Relaxed point defects in Ba6Ca7 (R-3m)

Each is one defect in a periodic cell, named by the atoms that it adds and removes. Nearby atoms may have rearranged, and its site needn't be the most stable one. Unless it was free, the lattice is the bulk crystal's, which may come from another functional.

One Ba vacancy (Ba23Ca28), relaxed in PBEsol:
51
Lattice="14.9354 0 0 -7.4677 12.9344 0 7.4677 -4.3115 13.6196" pbc="T T T"
Ca 7.468 0.006 0.012
Ca 14.935 0 0.018
Ca 3.739 6.464 0.012
Ca 11.196 6.464 0.012
Ba 0 4.335 0.654
Ba -3.713 10.767 0.654
Ba 3.713 10.767 0.654
Ba 7.468 4.311 0.88
Ca 1.882 1.086 3.092
Ca 13.054 1.086 3.092
Ca -1.862 7.548 3.06
Ca 1.862 7.548 3.06
Ca 0 10.773 3.06
Ca 7.468 10.762 3.092
Ca 5.615 1.096 3.16
Ca 9.321 1.096 3.16
Ca 3.757 4.314 3.16
Ca 11.179 4.314 3.16
Ca 5.61 7.524 3.16
Ca 9.325 7.524 3.16
Ba 0 4.323 4.851
Ba -3.724 10.773 4.851
Ba 3.724 10.773 4.851
Ba 7.468 -0.113 6.816
Ba 14.935 0 6.828
Ba 3.639 2.101 6.825
Ba 11.296 2.101 6.825
Ba 3.636 6.523 6.816
Ba 11.299 6.523 6.816
Ba 0 8.623 6.834
Ba 7.468 8.732 6.825
Ba 7.468 4.311 8.019
Ba 11.21 -2.151 8.803
Ba 18.661 -2.151 8.803
Ba 14.935 4.302 8.803
Ca 5.616 1.109 10.461
Ca 9.319 1.109 10.461
Ca 3.769 4.309 10.461
Ca 11.167 4.309 10.461
Ca 5.62 7.516 10.461
Ca 9.315 7.516 10.461
Ca 7.468 -2.139 10.566
Ca 14.935 -2.147 10.588
Ca 13.076 1.073 10.588
Ca 16.795 1.073 10.588
Ca 1.881 7.537 10.566
Ca 13.054 7.537 10.566
Ba 7.468 4.311 12.762
Ba 11.227 -2.141 12.999
Ba 18.644 -2.141 12.999
Ba 14.935 4.282 12.999

One Ca vacancy (Ba24Ca27), relaxed in PBEsol:
51
Lattice="14.9354 0 0 -7.4677 12.9344 0 7.4677 -4.3115 13.6196" pbc="T T T"
Ca 0.008 0.003 0.004
Ca 3.735 6.459 0.004
Ca 7.311 0.091 0.096
Ba 7.507 4.39 0.634
Ba -3.782 10.705 0.634
Ba 0.03 4.294 0.658
Ba 3.672 10.814 0.682
Ca 2.018 1.016 3.035
Ca 3.863 4.211 3.035
Ca 9.283 1.108 3.099
Ca 13.094 1.075 3.082
Ca 11.22 4.294 3.09
Ca -1.843 7.538 3.09
Ca 1.882 7.525 3.082
Ca 5.614 7.531 3.088
Ca 9.342 7.541 3.087
Ca -0.051 10.808 3.099
Ca 7.487 10.775 3.088
Ba 0.106 4.25 4.805
Ba 3.703 10.797 4.814
Ba 7.489 4.3 4.859
Ba -3.713 10.766 4.859
Ba 7.479 -0.006 6.83
Ba 14.977 0 6.783
Ba 3.763 2.139 6.807
Ba 11.198 2.147 6.793
Ba 3.755 6.431 6.783
Ba 11.202 6.467 6.818
Ba 0.005 8.631 6.793
Ba 7.476 8.618 6.829
Ba 11.202 -2.156 8.75
Ba 18.659 -2.151 8.807
Ba 7.458 4.318 8.807
Ba 14.925 4.318 8.769
Ca 7.462 -2.149 10.532
Ca 5.602 1.077 10.526
Ca 9.326 1.079 10.532
Ca 13.064 1.084 10.53
Ca 16.794 1.086 10.523
Ca 3.723 4.315 10.523
Ca 1.859 7.546 10.53
Ca 14.915 -2.138 10.572
Ca 11.183 4.33 10.553
Ca 5.575 7.554 10.572
Ca 9.303 7.563 10.616
Ca 13.043 7.552 10.553
Ba 11.16 -2.132 12.884
Ba 18.629 -2.159 12.986
Ba 7.451 4.348 12.986
Ba 14.906 4.328 12.951
Ca 3.744 2.15 13.614
